Relaxed structures from a DFT study of a free-standing (110) film of 10 cation layers cut from rock salt (Fm-3m) MgO; 2×2 cell, with 1 × (O replaced by 2 F) on each face per 50 Å² cell

They can include metastable forms, forms that only their symmetry keeps from distorting, and reference structures, such as a clean host or a free molecule. Many lattices were held, and may come from another functional. Learned potentials proposed many of the starting structures, and made any amorphous part.

A film (4 F, 40 Mg and 38 O atoms), relaxed in r2SCAN+rVV10:
82
Lattice="5.9211 0 0 0 8.3737 0 0 0 30" pbc="T T F"
F 2.864 2.222 7.017
Mg 1.571 1.824 8.299
Mg 4.322 2.115 8.26
O 4.462 4.297 8.407
F 1.489 4.418 8.423
O 4.444 8.321 8.421
Mg 4.451 6.314 8.489
Mg 1.489 6.394 8.542
O 1.483 8.282 8.45
O 0.035 2.132 9.652
Mg 2.993 0.003 9.787
Mg 5.902 0.026 9.757
O 2.952 2.12 9.802
Mg 3.019 4.189 9.793
Mg 5.886 4.183 9.78
O 0.014 6.27 9.852
O 2.965 6.268 9.852
O 1.485 0.017 11.317
O 4.452 0.019 11.318
Mg 1.492 2.101 11.272
Mg 4.439 2.097 11.283
O 1.486 4.188 11.268
O 4.453 4.181 11.318
Mg 1.485 6.293 11.34
Mg 4.454 6.29 11.338
Mg 0.011 0.016 12.774
Mg 2.965 0.018 12.778
O 0.008 2.104 12.752
O 2.967 2.104 12.773
Mg 0.01 4.187 12.77
Mg 2.968 4.186 12.772
O 0.008 6.285 12.789
O 2.969 6.286 12.787
O 1.487 0.01 14.266
O 4.449 0.01 14.269
Mg 1.489 2.098 14.253
Mg 4.446 2.1 14.255
O 1.488 4.192 14.252
O 4.45 4.192 14.259
Mg 1.489 6.291 14.269
Mg 4.449 6.289 14.269
Mg 0.008 0.008 15.747
Mg 2.967 0.01 15.747
O 0.007 2.1 15.739
O 2.968 2.1 15.736
Mg 0.008 4.194 15.729
Mg 2.97 4.192 15.731
O 0.007 6.289 15.739
O 2.969 6.289 15.741
O 1.486 0.012 17.227
Mg 1.487 2.093 17.223
Mg 4.449 2.094 17.226
O 1.488 4.191 17.212
O 4.449 4.191 17.211
Mg 1.485 6.298 17.226
Mg 4.451 6.296 17.23
O 4.449 0.012 17.25
Mg 0.011 0.008 18.728
Mg 2.959 0.004 18.717
O 0.005 2.095 18.729
O 2.972 2.088 18.68
Mg 0.004 4.199 18.659
Mg 2.973 4.196 18.662
O 0.005 6.297 18.685
O 2.972 6.299 18.685
O 1.484 4.174 20.147
O 4.454 4.177 20.148
O 1.471 0.027 20.198
Mg 1.538 2.096 20.205
Mg 4.405 2.089 20.219
Mg 1.512 6.283 20.215
Mg 4.421 6.306 20.245
O 4.475 0.039 20.349
Mg 2.97 4.221 21.511
Mg 0.008 4.299 21.458
O 2.981 2.204 21.591
F 0.008 2.324 21.575
O 0.002 6.187 21.552
O 2.963 6.228 21.581
Mg 2.842 0.023 21.74
Mg 0.091 8.104 21.701
F 1.383 0.13 22.983
